Relaxed crystal structures

AgZn2F5 (Cmcm), relaxed in r2SCAN0:
{"group": "Cmcm", "cell": {"a": 3.95, "b": 10.28, "c": 10.05}, "sites": [["Ag", "4c", 0, 0.0689, 0.25], ["Zn", "8f", 0, 0.358, 0.0606], ["F", "4c", 0, 0.3058, 0.25], ["F", "8f", 0, 0.175, 0.5333], ["F", "8f", 0, 0.4542, 0.6152]]}

AgCd2F5 (Cmcm), relaxed in r2SCAN0:
{"group": "Cmcm", "cell": {"a": 4.173, "b": 11.682, "c": 10.549}, "sites": [["Ag", "4c", 0, 0.0879, 0.25], ["Cd", "8f", 0, 0.362, 0.058], ["F", "4c", 0, 0.2944, 0.25], ["F", "8f", 0, 0.1734, 0.5072], ["F", "8f", 0, 0.4591, 0.6238]]}

Zn2AuF5 (Cmcm), relaxed in r2SCAN0:
{"group": "Cmcm", "cell": {"a": 3.957, "b": 10.373, "c": 10.041}, "sites": [["Au", "4c", 0, 0.0577, 0.25], ["Zn", "8f", 0, 0.3564, 0.0611], ["F", "4c", 0, 0.3097, 0.25], ["F", "8f", 0, 0.1761, 0.5328], ["F", "8f", 0, 0.454, 0.615]]}

CuCd2F5 (Cmcm), relaxed in r2SCAN0:
{"group": "Cmcm", "cell": {"a": 4.118, "b": 11.396, "c": 10.432}, "sites": [["Cu", "4c", 0, 0.0948, 0.25], ["Cd", "8f", 0, 0.3628, 0.0614], ["F", "4c", 0, 0.2768, 0.25], ["F", "8f", 0, 0.1715, 0.5106], ["F", "8f", 0, 0.4555, 0.6285]]}

CuZn2F5 (Cmcm), relaxed in r2SCAN0:
{"group": "Cmcm", "cell": {"a": 3.81, "b": 10.305, "c": 9.83}, "sites": [["Cu", "4c", 0, 0.082, 0.25], ["Zn", "8f", 0, 0.3612, 0.0626], ["F", "4c", 0, 0.2891, 0.25], ["F", "8f", 0, 0.173, 0.532], ["F", "8f", 0, 0.4543, 0.6225]]}

CuZn2F5 (Cmcm), relaxed in r2SCAN:
{"group": "Cmcm", "cell": {"a": 3.815, "b": 10.329, "c": 9.855}, "sites": [["Cu", "4c", 0, 0.0768, 0.25], ["Zn", "8f", 0, 0.361, 0.0641], ["F", "4c", 0, 0.2853, 0.25], ["F", "8f", 0, 0.1725, 0.5323], ["F", "8f", 0, 0.4533, 0.6239]]}

Zn2AuF5 (C2/c), relaxed in r2SCAN0:
{"group": "C2/c", "cell": {"a": 3.979, "b": 10.555, "c": 10.097, "beta": 94.15}, "sites": [["Au", "4e", 0, 0.0496, 0.25], ["Zn", "8f", 0.0025, 0.3531, 0.0624], ["F", "4e", 0, 0.3165, 0.25], ["F", "8f", -0.0028, 0.1812, 0.5353], ["F", "8f", 0.0987, 0.4578, 0.6094]]}

ZnF2 (P42/mnm), relaxed in r2SCAN0:
{"group": "P4_2/mnm", "cell": {"a": 4.679, "c": 3.108}, "sites": [["Zn", "2a", 0, 0, 0], ["F", "4f", 0.3033, 0.3033, 0]]}

CdF2 (P42/mnm), relaxed in r2SCAN0:
{"group": "P4_2/mnm", "cell": {"a": 5.08, "c": 3.497}, "sites": [["Cd", "2a", 0, 0, 0], ["F", "4f", 0.3068, 0.3068, 0]]}
